Relaxed point defects in MgB7 (Imma)

Each is one defect in a periodic cell, named by the atoms that it adds and removes. Nearby atoms may have rearranged, and its site needn't be the most stable one. Unless it was free, the lattice is the bulk crystal's, which may come from another functional.

One interstitial Na atom (B112Mg16Na, charge +1), loosely relaxed in r2SCAN:
129
Lattice="-5.9572 0 -8.1004 -5.9572 0 8.1004 0 10.4365 0" pbc="T T T"
B -5.957 6.985 -7.925
B -5.956 8.746 -7.921
B -5.957 0.905 -6.71
B -5.957 4.343 -6.737
Na -5.952 8.221 -5.295
B -5.957 1.528 -5.003
B -5.956 3.634 -4.974
Mg -5.954 5.768 -4.976
B -7.47 0.846 -4.426
B -4.443 0.848 -4.426
B -7.525 4.359 -4.389
B -4.389 4.361 -4.388
B -8.947 1.756 -3.858
B -2.966 1.757 -3.858
B -8.966 3.488 -3.843
B -2.947 3.489 -3.843
B -7.462 9.646 -3.693
B -4.451 9.648 -3.693
B -7.544 6.052 -3.631
B -4.37 6.054 -3.63
B -5.958 6.757 -3.066
B -5.956 8.993 -3.084
Mg -5.957 2.5 -2.882
B -9.868 0.688 -2.75
B -2.045 0.689 -2.75
B -8.007 0.687 -2.743
B -3.905 0.688 -2.743
B -9.883 4.566 -2.735
B -8.037 4.558 -2.712
B -3.876 4.559 -2.711
B -2.03 4.567 -2.735
B -8.958 6.101 -2.614
B -2.955 6.102 -2.613
B -8.936 9.601 -2.645
B -2.977 9.602 -2.645
Mg -7.446 7.875 -2.007
Mg -4.467 7.875 -2.007
B -5.957 6.095 -1.423
B -5.956 9.597 -1.423
B -6.885 0.683 -1.324
B -5.028 0.683 -1.324
B -6.891 4.57 -1.323
B -5.023 4.57 -1.323
Mg -8.943 2.599 -1.113
Mg -2.971 2.6 -1.113
B -8.939 9.003 -0.954
B -2.975 9.003 -0.955
B -8.939 6.722 -0.944
B -2.975 6.722 -0.943
B -10.44 6.056 -0.4
B -7.429 6.056 -0.365
B -4.485 6.056 -0.365
B -1.474 6.055 -0.401
B -10.445 9.664 -0.394
B -7.427 9.651 -0.365
B -4.486 9.651 -0.365
B -1.468 9.663 -0.393
B -5.957 1.757 -0.208
B -5.957 3.501 -0.207
B -5.957 6.977 0.198
B -5.956 8.724 0.199
B -10.442 0.852 0.324
B -1.472 0.851 0.325
B -10.434 4.409 0.326
B -1.48 4.408 0.325
B -7.424 0.838 0.353
B -4.489 0.838 0.353
B -7.424 4.425 0.358
B -4.49 4.425 0.358
B -8.927 1.496 0.914
B -2.987 1.497 0.916
B -8.927 3.756 0.921
B -2.986 3.756 0.919
Mg -8.917 7.939 1.082
Mg -2.993 7.939 1.082
B -10.927 5.882 1.237
B -0.987 5.881 1.236
B -6.88 5.902 1.317
B -5.035 5.902 1.317
B -10.967 9.844 1.273
B -6.886 9.797 1.315
B -5.027 9.797 1.315
B -0.946 9.842 1.275
B -5.957 0.882 1.422
B -5.957 4.373 1.42
Mg -10.403 2.605 1.98
Mg -7.435 2.623 2.001
Mg -4.479 2.623 2.001
Mg -1.51 2.605 1.98
B -8.929 0.892 2.613
B -2.984 0.89 2.613
B -8.911 4.356 2.614
B -3.004 4.354 2.613
B -9.775 5.885 2.705
B -7.979 5.897 2.722
B -3.935 5.895 2.722
B -2.14 5.883 2.704
B -9.863 9.82 2.703
B -8.007 9.802 2.718
B -3.906 9.8 2.719
B -2.049 9.818 2.703
Mg -5.957 7.869 2.94
B -5.956 1.5 3.101
B -5.957 3.748 3.109
B -7.462 0.84 3.672
B -4.451 0.839 3.672
B -7.448 4.414 3.682
B -4.466 4.413 3.682
B -8.91 6.979 3.836
B -3.004 6.978 3.836
B -8.942 8.727 3.829
B -2.972 8.726 3.83
B -7.45 6.055 4.406
B -4.464 6.054 4.406
B -7.466 9.645 4.395
B -4.447 9.644 4.396
B -5.957 6.724 4.975
B -5.957 8.983 4.967
Mg -5.957 2.598 5.133
Mg -7.443 7.865 6.065
Mg -4.47 7.865 6.064
B -5.957 9.606 6.649
B -6.882 0.698 6.745
B -5.032 0.699 6.744
B -5.956 6.109 6.657
B -6.877 4.569 6.751
B -5.036 4.57 6.751
B -5.957 1.768 7.857
B -5.956 3.498 7.86

One interstitial Na atom (B112Mg16Na, charge -1), relaxed in r2SCAN:
129
Lattice="-5.9572 0 -8.1004 -5.9572 0 8.1004 0 10.4365 0" pbc="T T T"
B -5.957 6.947 -7.905
B -6.006 8.771 -7.828
B -6.897 5.856 -6.781
B -4.998 5.872 -6.791
B -5.893 0.932 -6.746
B -5.942 4.376 -6.683
Mg -4.473 2.634 -6.082
B -7.901 7.859 -5.399
B -5.953 1.468 -5.012
B -5.954 3.784 -4.996
Mg -5.453 7.927 -4.982
B -4.441 0.867 -4.42
B -7.454 4.421 -4.39
B -4.453 4.433 -4.414
B -7.486 0.902 -4.332
B -2.978 1.783 -3.863
B -2.978 3.522 -3.857
B -8.954 1.788 -3.827
B -8.952 3.52 -3.815
B -4.444 6.051 -3.679
B -7.464 9.712 -3.657
B -4.43 9.693 -3.68
B -7.436 6.018 -3.647
B -5.95 6.703 -3.086
B -5.949 9.061 -3.08
Mg -6.096 2.562 -3.008
B -2.035 0.714 -2.755
B -9.874 0.674 -2.722
B -8.016 0.731 -2.697
B -3.901 0.724 -2.733
B -9.863 4.61 -2.717
B -8.012 4.567 -2.702
B -3.905 4.579 -2.727
B -2.049 4.585 -2.741
B -8.899 9.591 -2.653
B -8.909 6.12 -2.613
B -2.981 6.111 -2.631
B -2.978 9.633 -2.639
Mg -7.431 7.888 -2.051
Mg -4.467 7.881 -2.023
Mg -1.501 7.89 -1.995
B -5.951 6.114 -1.414
B -5.954 9.638 -1.418
B -6.899 0.717 -1.301
B -5.034 0.728 -1.32
B -6.881 4.587 -1.308
B -5.025 4.581 -1.321
Mg -9.001 2.555 -1.106
Mg -2.859 2.565 -1.043
B -2.983 6.705 -0.962
B -8.926 8.985 -0.957
B -2.987 9.065 -0.972
B -8.925 6.764 -0.935
B -1.491 6.021 -0.407
B -10.426 6.077 -0.354
B -7.425 6.076 -0.356
B -4.49 6.055 -0.368
B -7.435 9.671 -0.365
B -4.502 9.699 -0.371
B -1.474 9.722 -0.397
B -10.42 9.633 -0.329
B -5.955 1.785 -0.192
B -5.954 3.524 -0.19
B -5.957 6.997 0.208
B -5.96 8.755 0.202
B -10.418 0.865 0.345
B -1.448 0.908 0.28
B -10.433 4.431 0.346
B -1.477 4.426 0.339
B -7.422 0.866 0.372
B -4.49 0.869 0.367
B -7.422 4.445 0.369
B -4.483 4.433 0.367
B -8.916 1.524 0.933
B -8.927 3.769 0.926
B -2.977 3.79 0.947
Mg -3.478 7.933 0.935
B -2.979 1.474 0.961
Mg -8.916 7.99 1.073
B -6.884 5.93 1.328
B -5.032 5.918 1.329
B -10.928 9.845 1.304
B -6.893 9.823 1.311
B -5.055 9.833 1.333
B -5.961 0.911 1.432
B -5.952 4.396 1.434
B -1.039 7.831 1.37
Mg -4.457 2.636 2.036
Mg -1.49 2.585 2.023
Mg -7.444 2.657 2.023
Na -1.489 9.894 2.018
B -8.931 0.909 2.617
B -8.936 4.396 2.614
B -2.988 4.375 2.63
B -3.04 0.929 2.696
B -9.857 5.914 2.724
B -8.006 5.928 2.724
B -3.93 5.875 2.739
B -2.031 5.854 2.727
B -9.837 9.829 2.714
B -7.997 9.821 2.735
B -3.966 9.847 2.744
Mg -6.018 7.983 2.972
B -5.976 1.522 3.112
B -5.96 3.771 3.127
B -7.471 0.864 3.673
B -4.47 0.866 3.703
B -7.465 4.445 3.683
B -4.456 4.433 3.703
B -8.934 6.994 3.843
B -8.929 8.752 3.846
B -2.94 8.77 3.783
B -2.971 6.942 3.852
B -7.463 6.074 4.409
B -4.464 6.078 4.401
B -4.469 9.632 4.381
B -7.456 9.668 4.411
B -5.964 6.765 4.982
B -5.964 8.983 5.005
Mg -5.918 2.552 5.152
Mg -4.467 7.89 6.074
B -6.879 0.729 6.747
B -6.873 4.567 6.748
B -5.977 6.121 6.664
B -5.999 9.595 6.696
B -5.015 0.674 6.767
B -5.026 4.609 6.767
B -5.937 1.791 7.875
B -5.938 3.52 7.865
